Relaxed structures from a DFT study of these cases:
- GdAlO3 (Pnma)
- perovskite GdAlO3; stress-free
- ilmenite-type GdAlO3; stress-free
- 4H hexagonal GdAlO3; stress-free

They can include metastable forms, forms that only their symmetry keeps from distorting, and reference structures, such as a clean host or a free molecule. Many lattices were held, and may come from another functional. Learned potentials proposed many of the starting structures, and made any amorphous part.

A crystal, started in the perovskite structure (GdAlO3), relaxed in PBEsol with the lattice free:
{"group": "Pnma", "cell": {"a": 5.312, "b": 7.408, "c": 5.207}, "sites": [["Al", "4a", 0, 0, 0], ["Gd", "4c", 0.0474, 0.75, 0.5114], ["O", "4c", 0.0181, 0.25, 0.9204], ["O", "8d", 0.2108, 0.0424, 0.2888]]}

A crystal, started in the perovskite structure (GdAlO3), relaxed in r2SCAN+rVV10 with the lattice free:
{"group": "Pnma", "cell": {"a": 5.284, "b": 7.406, "c": 5.214}, "sites": [["Al", "4a", 0, 0, 0], ["Gd", "4c", 0.0417, 0.75, 0.5097], ["O", "4c", 0.0157, 0.25, 0.9239], ["O", "8d", 0.2135, 0.0405, 0.2861]]}

A crystal, started in the perovskite structure (GdAlO3), relaxed in LDA with the lattice free:
{"group": "Pnma", "cell": {"a": 5.261, "b": 7.346, "c": 5.168}, "sites": [["Al", "4a", 0, 0, 0], ["Gd", "4c", 0.0462, 0.75, 0.511], ["O", "4c", 0.0169, 0.25, 0.9216], ["O", "8d", 0.2117, 0.0418, 0.288]]}

A crystal, started in the ilmenite structure (GdAlO3), relaxed in PBEsol with the lattice free:
{"group": "R-3", "cell": {"a": 5.23, "c": 14.45}, "sites": [["Al", "6c", 0, 0, 0.1562], ["Gd", "6c", 0, 0, 0.37], ["O", "18f", 0.0146, 0.6161, 0.4248]]}

A crystal, started in the ilmenite structure (GdAlO3), loosely relaxed in r2SCAN+rVV10 with the lattice free:
{"group": "R-3", "cell": {"a": 5.215, "c": 14.497}, "sites": [["Al", "6c", 0, 0, 0.1565], ["Gd", "6c", 0, 0, 0.3704], ["O", "18f", 0.0135, 0.6149, 0.4254]]}

A crystal, started in the ilmenite structure (GdAlO3), loosely relaxed in LDA with the lattice free:
{"group": "R-3", "cell": {"a": 5.19, "c": 14.314}, "sites": [["Al", "6c", 0, 0, 0.1561], ["Gd", "6c", 0, 0, 0.3701], ["O", "18f", 0.0146, 0.6148, 0.4247]]}

A crystal, started in the hexagonal perovskite structure (GdAlO3), relaxed in PBEsol with the lattice free:
{"group": "P31c", "cell": {"a": 5.289, "c": 8.956}, "sites": [["Al", "2b", "1/3", "2/3", 0.1126], ["Al", "2b", "1/3", "2/3", 0.3914], ["Gd", "2a", 0, 0, 0.0641], ["Gd", "2b", "1/3", "2/3", 0.78], ["O", "6c", 0.0059, 0.4222, 0.9955], ["O", "6c", 0.101, 0.7451, 0.2453]]}

A crystal, started in the hexagonal perovskite structure (GdAlO3), loosely relaxed in r2SCAN+rVV10 with the lattice free:
{"group": "P31c", "cell": {"a": 5.281, "c": 8.864}, "sites": [["Al", "2b", "1/3", "2/3", 0.1134], ["Al", "2b", "1/3", "2/3", 0.3917], ["Gd", "2a", 0, 0, 0.0568], ["Gd", "2b", "1/3", "2/3", 0.7741], ["O", "6c", 0.0039, 0.4263, 0.998], ["O", "6c", 0.1042, 0.7493, 0.2469]]}

A crystal, started in the hexagonal perovskite structure (GdAlO3), loosely relaxed in LDA with the lattice free:
{"group": "P31c", "cell": {"a": 5.242, "c": 8.826}, "sites": [["Al", "2b", "1/3", "2/3", 0.113], ["Al", "2b", "1/3", "2/3", 0.3916], ["Gd", "2a", 0, 0, 0.0598], ["Gd", "2b", "1/3", "2/3", 0.7767], ["O", "6c", 0.0051, 0.4248, 0.9968], ["O", "6c", 0.1027, 0.7488, 0.2463]]}
